Relaxed structures: R-3m NaHoS2(10-14) on Fm-3m NaCl(100)

1 cell of NaHoS2(10-14) on 2 of NaCl(100), with [1-210] along [011]; the film is strained by −0.2% and −1.5% in the plane and +0.7% along its normal. The learned potential PET-MAD placed the film on the substrate, for up to three pairs of terminations. DFT then relaxed up to 6 Å on each side of the interface, with the rest of the substrate held and the rest of the film rigid, and the same atoms of each slab alone.

The interface (14 Cl, 7 Ho, 21 Na and 14 S atoms), relaxed in r2SCAN+rVV10:
56
Lattice="3.9255 0 0 0 7.8509 0 0 0 50.4" pbc="T T F"
Cl 1.966 1.96 6.872
Cl 1.966 5.886 6.872
Na 0.003 3.925 6.978
Na 0.003 7.85 6.978
Cl 0.003 -0.001 9.717
Na 1.974 1.968 9.686
Cl 0.003 3.925 9.717
Na 1.974 5.893 9.686
Na 0 0 12.485
Cl 1.963 1.963 12.485
Na 0 3.926 12.485
Cl 1.963 5.888 12.485
Cl 0 0 15.26
Na 1.963 1.963 15.26
Cl 0 3.926 15.26
Na 1.963 5.888 15.26
Na 0 0 18.036
Cl 1.963 1.963 18.036
Na 0 3.926 18.036
Cl 1.963 5.888 18.036
Na 1.959 1.956 20.811
Cl 3.922 3.939 20.828
Na 1.959 5.891 20.813
Cl 3.922 7.834 20.829
Cl 1.956 1.943 23.545
Na 3.918 0.056 23.647
Na 3.919 3.858 23.613
Cl 1.956 5.908 23.661
Na 1.954 1.967 26.41
S 3.917 4 26.367
Ho 1.954 5.787 26.479
S 3.917 7.707 26.476
Na 3.917 3.859 29.22
S 1.954 5.923 29.154
Ho 3.917 7.796 29.213
S 1.954 1.807 29.318
S 3.917 7.8 31.942
Ho 1.954 1.845 32.037
Na 1.954 5.77 32.038
S 3.916 3.742 32.134
S 1.955 1.86 34.761
Ho 3.917 3.756 34.856
Na 3.917 7.681 34.857
S 1.953 5.653 34.954
S 3.917 3.771 37.58
Na 1.954 1.742 37.676
Ho 1.954 5.667 37.675
S 3.916 7.564 37.773
S 1.955 5.697 40.425
S 1.954 1.625 40.547
Na 3.916 3.675 40.538
Ho 3.917 7.564 40.532
Ho 1.955 1.771 43.192
S 3.919 7.699 43.27
Na 1.957 5.571 43.356
S 3.919 3.535 43.495

The strained slab of R-3m NaHoS2(10-14) alone (7 Ho, 7 Na and 14 S atoms), relaxed in r2SCAN+rVV10:
28
Lattice="3.9255 0 0 0 7.8509 0 0 0 30.72" pbc="T T F"
S 3.916 4.011 6.757
Na 1.954 1.955 6.869
S 3.916 7.666 6.976
Ho 1.954 5.761 7.064
Na 3.916 3.836 9.685
S 1.953 5.9 9.681
Ho 3.916 7.801 9.701
S 1.953 1.802 9.808
S 3.916 7.8 12.444
Ho 1.953 1.845 12.539
Na 1.953 5.771 12.54
S 3.915 3.743 12.637
S 1.953 1.861 15.263
Ho 3.916 3.756 15.358
Na 3.915 7.682 15.359
S 1.952 5.654 15.456
S 3.916 3.772 18.082
Na 1.953 1.742 18.178
Ho 1.953 5.667 18.177
S 3.915 7.565 18.275
S 1.953 5.697 20.927
S 1.952 1.626 21.05
Na 3.915 3.675 21.04
Ho 3.916 7.565 21.035
Ho 1.953 1.772 23.694
S 3.918 7.699 23.772
Na 1.955 5.571 23.858
S 3.918 3.535 23.998
